Relaxed structures from a DFT study of Cu on Sn's site in free-standing monolayer 1T-SnS2

They can include metastable forms and reference structures, such as a clean host or a free molecule. Learned potentials proposed many of the starting structures, and made any amorphous part.

A slab (CuS128Sn63, net moment 1 μB), relaxed in r2SCAN+rVV10:
192
Lattice="29.2413 0 0 -14.6207 25.3237 0 0 0 19" pbc="T T F"
S 12.79 20.044 7.945
S 16.451 20.043 7.943
S 12.785 1.048 8.026
S 16.457 1.048 8.028
S 5.428 1.065 8.039
S 9.111 1.052 8.029
S 20.131 1.053 8.035
S 23.812 1.065 8.045
S 7.28 4.214 8.045
S 10.952 4.212 8.019
S 14.621 4.21 8.013
S 18.291 4.212 8.023
S 9.119 7.376 8.025
S 12.787 7.375 8.003
S 16.456 7.375 8.004
S 20.122 7.376 8.029
S 7.292 10.543 8.036
S 10.954 10.541 8.001
S 14.621 10.54 7.987
S 18.288 10.541 8.002
S 21.95 10.542 8.038
S -5.471 13.715 8.046
S 5.471 13.716 8.046
S 9.125 13.713 8.007
S 12.787 13.707 7.977
S 16.454 13.707 7.977
S 20.117 13.712 8.007
S -7.303 16.885 8.019
S -3.65 16.884 8.05
S 7.303 16.886 8.021
S 10.957 16.882 7.981
S 14.62 16.873 7.958
S 18.284 16.881 7.979
S -1.827 20.049 8.049
S -9.138 20.055 7.997
S -5.483 20.053 8.03
S 5.483 20.054 8.035
S 9.137 20.056 8.001
S -10.965 23.239 7.987
S -7.322 23.224 8.024
S -3.663 23.214 8.036
S 0.001 23.211 8.041
S 3.664 23.214 8.04
S 7.322 23.225 8.03
S 10.964 23.24 7.991
S 14.62 23.26 7.966
S -0.001 4.234 8.126
S 3.601 4.189 8.098
S 21.962 4.214 8.052
S 25.639 4.188 8.102
S -1.817 7.383 8.105
S 1.816 7.384 8.104
S 5.455 7.371 8.065
S 23.786 7.371 8.069
S -3.643 10.548 8.076
S 0 10.549 8.093
S 3.642 10.549 8.074
S -1.823 13.716 8.073
S 1.823 13.717 8.073
S 0 16.884 8.063
S 3.651 16.885 8.052
S 1.828 20.05 8.05
S 1.642 0.995 8.184
S 27.597 0.995 8.187
Sn 14.621 12.658 9.442
Sn 12.794 15.826 9.433
Sn 16.447 15.826 9.432
Sn 10.981 19.003 9.441
Sn 14.621 18.994 9.41
Sn 18.261 19.003 9.438
Sn 12.833 22.177 9.387
Sn 16.408 22.177 9.385
Cu 0 0 9.502
Sn 3.603 0 9.499
Sn 7.277 0 9.496
Sn 10.95 0 9.494
Sn 14.621 0 9.496
Sn 18.291 0 9.499
Sn 21.964 0 9.503
Sn 25.638 0 9.504
Sn 5.456 3.16 9.529
Sn 9.123 3.162 9.492
Sn 12.788 3.162 9.481
Sn 16.453 3.162 9.484
Sn 20.119 3.162 9.498
Sn 23.786 3.16 9.535
Sn 7.299 6.325 9.508
Sn 10.959 6.326 9.478
Sn 14.621 6.326 9.468
Sn 18.282 6.326 9.481
Sn 21.942 6.325 9.514
Sn -5.477 9.492 9.528
Sn 5.477 9.492 9.524
Sn 9.134 9.492 9.483
Sn 12.791 9.492 9.458
Sn 16.45 9.492 9.46
Sn 20.108 9.492 9.486
Sn -7.31 12.662 9.496
Sn -3.656 12.665 9.533
Sn 0 12.665 9.549
Sn 3.656 12.665 9.533
Sn 7.31 12.662 9.495
Sn 10.965 12.659 9.457
Sn 18.277 12.659 9.458
Sn -5.487 15.832 9.505
Sn -1.829 15.832 9.53
Sn 1.829 15.832 9.531
Sn 5.487 15.832 9.506
Sn 9.144 15.831 9.467
Sn 20.098 15.831 9.466
Sn -7.321 18.999 9.481
Sn -3.661 18.998 9.51
Sn 0 18.998 9.522
Sn 3.661 18.998 9.513
Sn 7.321 18.999 9.485
Sn -9.165 22.164 9.465
Sn -5.498 22.162 9.497
Sn -1.833 22.162 9.508
Sn 1.833 22.162 9.511
Sn 5.498 22.162 9.503
Sn 9.165 22.164 9.471
Sn -1.787 3.147 9.618
Sn 1.787 3.147 9.616
Sn -3.64 6.321 9.56
Sn 0 6.33 9.588
Sn 3.64 6.321 9.556
Sn -1.827 9.498 9.562
Sn 1.827 9.498 9.561
S -12.977 24.329 10.816
S 12.978 24.329 10.819
S 12.793 5.275 10.94
S 16.447 5.275 10.942
S 10.97 8.439 10.938
S 14.62 8.44 10.927
S 18.27 8.44 10.941
S 9.149 11.607 10.943
S 12.798 11.607 10.917
S 16.444 11.607 10.917
S 20.092 11.608 10.945
S 10.978 14.774 10.917
S 14.621 14.773 10.9
S 18.264 14.775 10.917
S 12.805 17.938 10.893
S 16.438 17.939 10.892
S -9.165 17.952 10.926
S 9.165 17.951 10.93
S -11.018 21.134 10.899
S -7.339 21.109 10.945
S 11.019 21.134 10.902
S 14.621 21.088 10.875
S 0.001 2.064 11.037
S 3.658 2.085 11.01
S 7.3 2.1 10.967
S 10.958 2.11 10.953
S 14.62 2.113 10.951
S 18.282 2.11 10.958
S 21.941 2.1 10.974
S 25.585 2.085 11.015
S 5.485 5.269 10.995
S 9.138 5.27 10.958
S 20.102 5.271 10.964
S 23.757 5.27 11.001
S -3.664 8.444 11.016
S 3.664 8.444 11.013
S 7.319 8.439 10.97
S 21.923 8.44 10.974
S 0 8.453 11.037
S -5.496 11.613 10.984
S -1.834 11.618 11.015
S 1.834 11.618 11.014
S 5.496 11.612 10.983
S -7.328 14.781 10.954
S -3.667 14.783 10.988
S 0 14.784 11.002
S 3.667 14.782 10.989
S 7.328 14.78 10.955
S -5.501 17.947 10.963
S -1.835 17.949 10.986
S 1.834 17.948 10.987
S 5.5 17.946 10.967
S -3.669 21.111 10.97
S -0.001 21.113 10.978
S 3.668 21.111 10.974
S 7.339 21.108 10.951
S -9.19 24.258 10.955
S -5.509 24.271 10.96
S -1.836 24.275 10.964
S 1.835 24.275 10.966
S 5.508 24.271 10.966
S 9.191 24.258 10.961
S -1.83 5.282 11.057
S 1.832 5.282 11.055

A slab (CuS72Sn35, charge -1, net moment 2 μB), relaxed in rev-vdW-DF2:
108
Lattice="22.0974 0 0 -11.0487 19.1369 0 0 0 19" pbc="T T F"
S 5.505 1.056 8.02
S 9.202 1.056 8.023
S 12.894 1.056 8.022
S 16.593 1.056 8.018
S 3.668 4.238 8.016
S 7.359 4.248 8.018
S 14.738 4.249 8.017
S 18.429 4.239 8.016
S 0 4.263 7.998
S 11.048 4.25 8.017
S -1.84 7.447 8.021
S 1.839 7.447 8.02
S 5.518 7.442 8.02
S 9.205 7.444 8.018
S 12.892 7.445 8.018
S 16.58 7.442 8.021
S -3.68 10.635 8.033
S -0.001 10.635 8.034
S 3.679 10.635 8.03
S 7.364 10.64 8.024
S 11.049 10.64 8.023
S 14.734 10.64 8.026
S -5.52 13.821 8.03
S -1.84 13.821 8.039
S 1.839 13.82 8.037
S 5.52 13.821 8.027
S 9.212 13.841 8.025
S 12.886 13.841 8.026
S -7.356 17.004 8.007
S -3.681 17.006 8.029
S -0.001 17.005 8.034
S 3.68 17.005 8.026
S 7.357 17.004 8.005
S 1.752 1.01 8.068
S 20.345 1.01 8.069
S 11.049 17.112 8.073
Cu -0.001 0 9.496
Sn 3.608 0 9.497
Sn 7.339 0 9.506
Sn 11.049 0 9.508
Sn 14.758 0 9.502
Sn 18.488 0 9.497
Sn -1.805 3.125 9.493
Sn 1.804 3.125 9.493
Sn 5.5 3.175 9.499
Sn 9.199 3.185 9.498
Sn 12.898 3.185 9.497
Sn 16.597 3.175 9.498
Sn -3.669 6.356 9.5
Sn 0 6.35 9.497
Sn 3.669 6.355 9.498
Sn 7.358 6.374 9.497
Sn 11.049 6.379 9.498
Sn 14.739 6.374 9.498
Sn -5.524 9.569 9.509
Sn -1.841 9.56 9.514
Sn 1.841 9.56 9.513
Sn 5.524 9.568 9.506
Sn 9.208 9.577 9.501
Sn 12.89 9.577 9.502
Sn -7.379 12.781 9.509
Sn -3.69 12.763 9.52
Sn 0 12.758 9.523
Sn 3.69 12.763 9.517
Sn 7.379 12.781 9.507
Sn 11.049 12.786 9.507
Sn -9.245 16.011 9.502
Sn -5.549 15.962 9.508
Sn -1.849 15.951 9.52
Sn 1.849 15.951 9.518
Sn 5.549 15.961 9.504
Sn 9.244 16.012 9.5
S 0 2.023 10.92
S -9.298 18.127 10.924
S 9.297 18.127 10.924
S 3.688 2.131 10.992
S 7.364 2.13 10.984
S 11.049 2.131 10.983
S 14.733 2.13 10.982
S 18.408 2.131 10.992
S -1.835 5.292 10.977
S 1.835 5.292 10.976
S 5.525 5.313 10.981
S 9.207 5.316 10.981
S 12.89 5.315 10.98
S 16.572 5.313 10.981
S -3.685 8.494 10.989
S 0 8.492 10.989
S 3.685 8.495 10.987
S 7.368 8.502 10.984
S 11.048 8.503 10.984
S 14.729 8.502 10.985
S -5.533 11.696 10.994
S -1.844 11.691 11.001
S 1.845 11.691 10.999
S 5.533 11.696 10.991
S 9.21 11.694 10.988
S 12.887 11.694 10.989
S -7.384 14.901 10.987
S -3.693 14.89 10.997
S 0 14.888 11.002
S 3.693 14.89 10.994
S 7.383 14.902 10.984
S 11.048 14.878 10.999
S -5.548 18.082 10.984
S -1.848 18.082 10.993
S 1.849 18.081 10.991
S 5.548 18.081 10.982

A slab (CuS128Sn63, charge -1, net moment 2 μB), relaxed in r2SCAN+rVV10:
192
Lattice="29.2413 0 0 -14.6207 25.3237 0 0 0 19" pbc="T T F"
S 9.123 1.053 8.05
S 12.786 1.057 8.036
S 16.451 1.058 8.03
S 20.117 1.056 8.036
S 0.001 4.218 8.037
S 10.96 4.218 8.046
S 14.62 4.222 8.042
S 18.28 4.221 8.041
S 21.941 4.215 8.046
S -1.827 7.376 8.03
S 1.826 7.375 8.029
S 5.477 7.371 8.035
S 9.136 7.38 8.041
S 12.793 7.385 8.046
S 16.449 7.387 8.046
S 20.106 7.383 8.043
S 23.764 7.375 8.037
S -3.658 10.545 8.018
S -0.001 10.542 8.008
S 3.656 10.542 8.01
S 7.312 10.545 8.023
S 21.929 10.548 8.034
S 10.969 10.551 8.038
S 14.622 10.554 8.048
S 18.275 10.553 8.046
S -5.49 13.717 8.019
S -1.833 13.713 7.998
S 1.828 13.712 7.991
S 5.488 13.714 8.003
S 9.145 13.72 8.025
S 12.798 13.723 8.045
S 20.098 13.722 8.041
S -7.32 16.888 8.035
S -3.664 16.885 8.007
S -0.003 16.884 7.989
S 3.66 16.884 7.992
S 7.32 16.887 8.013
S 10.976 16.895 8.041
S -5.493 20.053 8.03
S -1.835 20.053 8.006
S 1.829 20.053 7.997
S 5.491 20.053 8.009
S 9.148 20.054 8.033
S -3.665 23.217 8.031
S -0.003 23.219 8.016
S 3.661 23.219 8.017
S 7.32 23.217 8.031
S 10.968 23.213 8.04
S 1.742 1.002 8.117
S 5.456 1.048 8.065
S 27.503 1.003 8.111
S 23.786 1.05 8.052
S 3.639 4.196 8.056
S 7.3 4.211 8.052
S 25.604 4.199 8.051
S 16.448 13.724 8.052
S 14.623 16.896 8.059
S 18.269 16.896 8.056
S -9.146 20.054 8.054
S 12.806 20.073 8.061
S 16.441 20.073 8.069
S -10.964 23.212 8.054
S -7.32 23.215 8.051
S 14.623 23.313 8.119
Cu 0 0 9.532
Sn 3.578 0 9.533
Sn 7.276 0 9.522
Sn 10.952 0 9.504
Sn 14.621 0 9.491
Sn 18.29 0 9.491
Sn 21.965 0 9.504
Sn 25.663 0 9.522
Sn -1.789 3.099 9.521
Sn 1.789 3.099 9.524
Sn 5.454 3.149 9.525
Sn 23.787 3.149 9.516
Sn 9.123 3.16 9.514
Sn 12.788 3.163 9.506
Sn 16.453 3.163 9.502
Sn 20.119 3.16 9.505
Sn -3.638 6.301 9.504
Sn 0 6.298 9.501
Sn 3.638 6.301 9.505
Sn 7.298 6.32 9.507
Sn 10.959 6.327 9.509
Sn 14.621 6.329 9.51
Sn 18.282 6.327 9.509
Sn 21.943 6.32 9.506
Sn -5.476 9.484 9.493
Sn -1.825 9.48 9.483
Sn 1.825 9.481 9.48
Sn 5.476 9.484 9.486
Sn 9.134 9.493 9.498
Sn 12.792 9.497 9.509
Sn 16.45 9.497 9.512
Sn 20.108 9.493 9.505
Sn -7.311 12.662 9.495
Sn -3.655 12.656 9.474
Sn 0 12.655 9.46
Sn 3.655 12.656 9.463
Sn 7.31 12.662 9.479
Sn 10.966 12.667 9.5
Sn 14.621 12.669 9.514
Sn 18.275 12.667 9.512
Sn -9.145 15.839 9.509
Sn -5.487 15.83 9.484
Sn -1.829 15.826 9.459
Sn 1.829 15.826 9.451
Sn 5.487 15.83 9.464
Sn 9.145 15.839 9.49
Sn 12.796 15.843 9.513
Sn 16.445 15.843 9.521
Sn -10.983 19.022 9.527
Sn -7.323 19.003 9.506
Sn -3.661 18.996 9.477
Sn 0 18.995 9.458
Sn 3.661 18.996 9.461
Sn 7.323 19.003 9.483
Sn 10.982 19.022 9.51
Sn 14.621 19.026 9.531
Sn -12.832 22.225 9.536
Sn -9.166 22.175 9.524
Sn -5.498 22.164 9.504
Sn -1.832 22.161 9.481
Sn 1.832 22.161 9.472
Sn 5.498 22.164 9.483
Sn 9.166 22.175 9.504
Sn 12.831 22.225 9.528
S -0.001 2.015 10.94
S -1.823 11.609 10.935
S 1.827 11.61 10.93
S 5.478 11.609 10.939
S -3.648 14.772 10.935
S 0.003 14.773 10.919
S 3.652 14.773 10.922
S 7.305 14.774 10.941
S -1.822 17.935 10.928
S 1.828 17.935 10.919
S 5.479 17.937 10.932
S 0.003 21.098 10.934
S 3.655 21.099 10.935
S -12.879 24.319 10.949
S 1.83 24.263 10.949
S 12.875 24.318 10.942
S 3.66 2.117 11.006
S 7.311 2.112 10.986
S 10.967 2.109 10.973
S 14.622 2.106 10.964
S 18.277 2.107 10.964
S 21.93 2.109 10.974
S 25.579 2.115 10.998
S -1.821 5.261 10.971
S 1.82 5.262 10.973
S 5.481 5.28 10.978
S 9.137 5.278 10.976
S 12.793 5.275 10.974
S 16.449 5.273 10.972
S 20.105 5.275 10.972
S 23.759 5.277 10.975
S -3.65 8.438 10.957
S 0.001 8.441 10.95
S 3.651 8.44 10.953
S 7.306 8.445 10.961
S 10.962 8.443 10.971
S 14.62 8.441 10.976
S 18.278 8.441 10.974
S 21.935 8.442 10.966
S -5.476 11.607 10.951
S 9.132 11.609 10.957
S 12.789 11.607 10.973
S 16.449 11.606 10.978
S 20.108 11.607 10.969
S -7.305 14.773 10.96
S 10.959 14.773 10.966
S 14.618 14.771 10.982
S 18.278 14.771 10.979
S -9.138 17.941 10.978
S -5.477 17.936 10.953
S 9.136 17.941 10.958
S 12.788 17.937 10.984
S 16.447 17.937 10.993
S -10.978 21.118 10.992
S -7.31 21.104 10.975
S -3.65 21.1 10.951
S 7.31 21.103 10.953
S 10.973 21.117 10.977
S 14.618 21.096 11.011
S -9.156 24.273 10.99
S -5.486 24.268 10.974
S -1.826 24.264 10.956
S 5.487 24.266 10.957
S 9.154 24.271 10.973

A slab (CuS72Sn35, charge -2, net moment 1 μB), relaxed in rev-vdW-DF2:
108
Lattice="22.0974 0 0 -11.0487 19.1369 0 0 0 19" pbc="T T F"
S 1.999 1.153 7.786
S 5.585 1.065 7.936
S -0.033 4.258 7.935
S 3.715 4.305 7.935
S -7.378 16.979 7.94
S 9.246 1.066 7.999
S 12.918 1.055 8.048
S 18.421 4.214 8.044
S 7.397 4.271 7.983
S 11.073 4.257 8.027
S -1.852 7.44 7.999
S 12.901 7.45 8.037
S 16.579 7.434 8.029
S 1.838 7.458 7.973
S 5.546 7.475 7.998
S 9.223 7.463 8.027
S -3.689 10.629 8.014
S -0.007 10.633 8.005
S 3.681 10.64 8.018
S 14.726 10.643 8.031
S 7.373 10.661 8.049
S -5.533 13.814 8.002
S -1.844 13.814 8.005
S 1.838 13.819 8.031
S -3.672 17 7.975
S 0.006 17.005 8.018
S 16.62 1.032 8.109
S 14.751 4.239 8.054
S 11.046 10.658 8.057
S 5.512 13.83 8.066
S 12.859 13.848 8.05
S 9.204 13.878 8.114
S 3.684 16.995 8.065
S 7.339 16.994 8.114
S 20.333 0.935 8.157
S 10.977 17.141 8.164
Sn 3.589 0.036 9.347
Sn 1.825 3.09 9.344
Sn 5.509 3.181 9.42
Sn 0.012 6.328 9.448
Sn 7.341 0.01 9.453
Sn 11.049 0 9.503
Cu 22.09 -0.001 9.511
Sn -1.782 3.087 9.5
Sn 9.208 3.188 9.485
Sn 12.908 3.184 9.526
Sn -3.659 6.338 9.501
Sn 3.679 6.352 9.451
Sn 7.365 6.381 9.484
Sn 11.056 6.384 9.51
Sn 14.747 6.37 9.517
Sn 1.838 9.55 9.48
Sn -5.525 9.569 9.504
Sn -1.841 9.551 9.489
Sn 5.524 9.569 9.503
Sn 9.211 9.587 9.527
Sn 12.89 9.587 9.519
Sn -7.39 12.8 9.506
Sn -3.698 12.768 9.49
Sn -0.008 12.754 9.495
Sn 3.684 12.756 9.522
Sn 1.84 15.949 9.521
Sn -5.563 15.983 9.452
Sn -1.859 15.954 9.48
Sn -9.266 16.051 9.507
Sn 16.612 3.155 9.554
Sn 7.37 12.785 9.555
Sn 11.037 12.81 9.56
Sn 5.54 15.956 9.585
Sn 3.708 19.127 9.552
Sn 9.223 16.046 9.661
Sn 7.458 19.103 9.657
S 0.072 1.996 10.844
S -9.282 18.202 10.849
S 3.71 2.143 10.891
S 7.364 2.142 10.941
S 1.845 5.258 10.892
S 5.537 5.308 10.94
S -5.571 18.106 10.895
S 11.043 2.132 10.988
S 14.721 2.137 11.03
S -1.81 5.29 10.957
S 9.211 5.319 10.975
S 12.893 5.323 11.001
S 16.581 5.324 11.004
S -3.678 8.495 10.976
S 0.002 8.48 10.951
S 3.676 8.476 10.957
S 7.367 8.498 10.988
S 11.056 8.504 11.002
S 14.737 8.508 10.994
S -5.53 11.704 10.978
S -1.852 11.688 10.97
S 1.826 11.675 10.979
S 5.503 11.663 11.008
S 9.21 11.68 11.034
S 12.901 11.697 11.009
S -7.372 14.924 10.963
S -3.703 14.899 10.953
S -0.025 14.881 10.979
S 3.652 14.867 11.023
S -1.869 18.083 10.958
S 1.804 18.072 11.007
S 18.427 2.158 11.066
S 7.334 14.834 11.071
S 11.08 14.88 11.072
S 5.465 18.073 11.069
S 9.056 17.989 11.214

A slab (CuS128Sn63, charge -2, net moment 1 μB), relaxed in r2SCAN+rVV10:
192
Lattice="29.2413 0 0 -14.6207 25.3237 0 0 0 19" pbc="T T F"
S 1.965 1.134 7.817
S 5.539 1.057 7.946
S 3.686 4.268 7.945
S 16.46 1.049 8.045
S 9.169 1.056 7.994
S 12.811 1.053 8.023
S -0.029 4.223 7.954
S 7.338 4.236 7.979
S 10.986 4.226 8.009
S 14.636 4.221 8.03
S 18.291 4.213 8.049
S -1.834 7.381 8.013
S 1.826 7.4 7.984
S 5.5 7.413 7.993
S 9.153 7.401 8.009
S 12.807 7.394 8.023
S 16.461 7.388 8.034
S 20.115 7.379 8.042
S 23.768 7.369 8.041
S -3.656 10.549 8.032
S 21.937 10.549 8.036
S -0.006 10.556 8.018
S 3.655 10.561 8.015
S 7.317 10.568 8.022
S 10.973 10.566 8.03
S 14.628 10.562 8.035
S 18.283 10.556 8.036
S -5.483 13.717 8.037
S -1.832 13.717 8.035
S 1.822 13.72 8.034
S 5.479 13.723 8.038
S 9.139 13.73 8.046
S 16.448 13.731 8.043
S 20.104 13.725 8.038
S -7.314 16.884 8.033
S -3.658 16.879 8.036
S -0.005 16.88 8.042
S 18.266 16.899 8.044
S -9.146 20.045 8.017
S -5.483 20.041 8.02
S -1.829 20.042 8.035
S -10.978 23.187 7.956
S -7.299 23.205 7.986
S -3.647 23.208 8.017
S 0.003 23.207 8.039
S 20.117 1.042 8.073
S 23.794 1.02 8.124
S 21.948 4.199 8.067
S 25.594 4.178 8.059
S 12.794 13.734 8.05
S 3.648 16.882 8.051
S 7.301 16.885 8.061
S 10.961 16.901 8.075
S 14.61 16.908 8.07
S 1.823 20.043 8.051
S 5.474 20.043 8.071
S 9.119 20.051 8.092
S 12.78 20.096 8.127
S 16.415 20.076 8.062
S 3.652 23.204 8.06
S 7.304 23.195 8.092
S 10.935 23.195 8.127
S 27.477 0.936 8.16
S 14.55 23.326 8.161
Sn 3.556 0.036 9.35
Sn 1.809 3.063 9.348
Sn 7.279 0.012 9.442
Sn 5.462 3.154 9.408
Sn 0.014 6.271 9.447
Sn 3.65 6.298 9.441
Cu 0 0 9.5
Sn 10.954 0.005 9.476
Sn 14.621 0 9.5
Sn -1.764 3.055 9.499
Sn 9.13 3.164 9.458
Sn 12.795 3.166 9.485
Sn 16.46 3.163 9.505
Sn 20.128 3.153 9.528
Sn -3.623 6.277 9.499
Sn 7.305 6.325 9.457
Sn 10.967 6.332 9.477
Sn 14.628 6.332 9.492
Sn 18.291 6.325 9.504
Sn 21.955 6.308 9.511
Sn -5.469 9.474 9.499
Sn -1.82 9.465 9.487
Sn 1.826 9.469 9.47
Sn 5.481 9.485 9.475
Sn 9.139 9.498 9.485
Sn 12.798 9.503 9.493
Sn 16.456 9.501 9.497
Sn 20.114 9.491 9.499
Sn -0.003 12.646 9.494
Sn -7.31 12.662 9.5
Sn -3.656 12.65 9.5
Sn 3.652 12.651 9.494
Sn 7.31 12.662 9.5
Sn 10.969 12.673 9.506
Sn 14.623 12.678 9.505
Sn 18.276 12.674 9.5
Sn -5.493 15.833 9.5
Sn -1.835 15.823 9.503
Sn 1.823 15.821 9.507
Sn 5.482 15.826 9.515
Sn 9.139 15.839 9.525
Sn -9.151 15.85 9.501
Sn 12.795 15.855 9.53
Sn 16.441 15.86 9.513
Sn -10.997 19.047 9.502
Sn -7.334 19.016 9.49
Sn -3.67 18.999 9.496
Sn -0.008 18.992 9.507
Sn 3.654 18.992 9.523
Sn 7.316 18.999 9.542
Sn -9.183 22.2 9.45
Sn -5.508 22.171 9.472
Sn -1.839 22.161 9.495
Sn 1.826 22.158 9.515
Sn 5.491 22.16 9.542
Sn -12.857 22.269 9.502
Sn 3.666 25.319 9.524
Sn 23.804 3.124 9.55
Sn 10.971 19.026 9.558
Sn 14.607 19.053 9.553
Sn 9.158 22.17 9.591
Sn 7.342 25.312 9.557
Sn 11.064 25.288 9.65
Sn 12.811 22.262 9.651
S 0.071 1.998 10.84
S -12.857 24.388 10.841
S 3.686 2.129 10.872
S 7.317 2.129 10.907
S 10.968 2.12 10.939
S -1.795 5.248 10.939
S 1.84 5.228 10.873
S 5.501 5.273 10.907
S 9.147 5.281 10.928
S 12.798 5.282 10.949
S 0.011 8.416 10.93
S 3.66 8.423 10.925
S 7.319 8.439 10.939
S 10.973 8.442 10.949
S 1.827 11.59 10.949
S -10.973 21.146 10.942
S -7.326 21.125 10.933
S -9.173 24.305 10.875
S -5.496 24.282 10.926
S 14.618 2.117 10.961
S 18.268 2.116 10.983
S 21.92 2.119 11.013
S 25.598 2.136 11.044
S 16.449 5.282 10.965
S 20.103 5.283 10.98
S 23.766 5.279 10.984
S -3.645 8.425 10.957
S 14.626 8.444 10.958
S 18.279 8.445 10.964
S 21.934 8.44 10.967
S -5.483 11.599 10.962
S -1.827 11.593 10.956
S 5.482 11.594 10.954
S 9.142 11.601 10.961
S 12.799 11.605 10.966
S 16.453 11.607 10.965
S 20.104 11.607 10.963
S -7.317 14.775 10.963
S -3.662 14.768 10.964
S -0.007 14.762 10.965
S 3.647 14.758 10.969
S 7.303 14.756 10.977
S 10.966 14.763 10.984
S 14.626 14.768 10.982
S 18.276 14.776 10.969
S -5.494 17.945 10.958
S -1.84 17.936 10.966
S 1.814 17.93 10.977
S 5.468 17.923 10.991
S 9.121 17.911 11.006
S 12.794 17.924 11.016
S 16.455 17.943 10.987
S -9.147 17.955 10.959
S -3.67 21.111 10.951
S -0.016 21.103 10.97
S 3.635 21.098 10.991
S 7.283 21.088 11.021
S 14.648 21.101 11.047
S -1.839 24.275 10.954
S 1.81 24.271 10.977
S 5.452 24.268 11.005
S 10.934 21.055 11.054
S 9.081 24.266 11.053
S 12.655 24.19 11.183
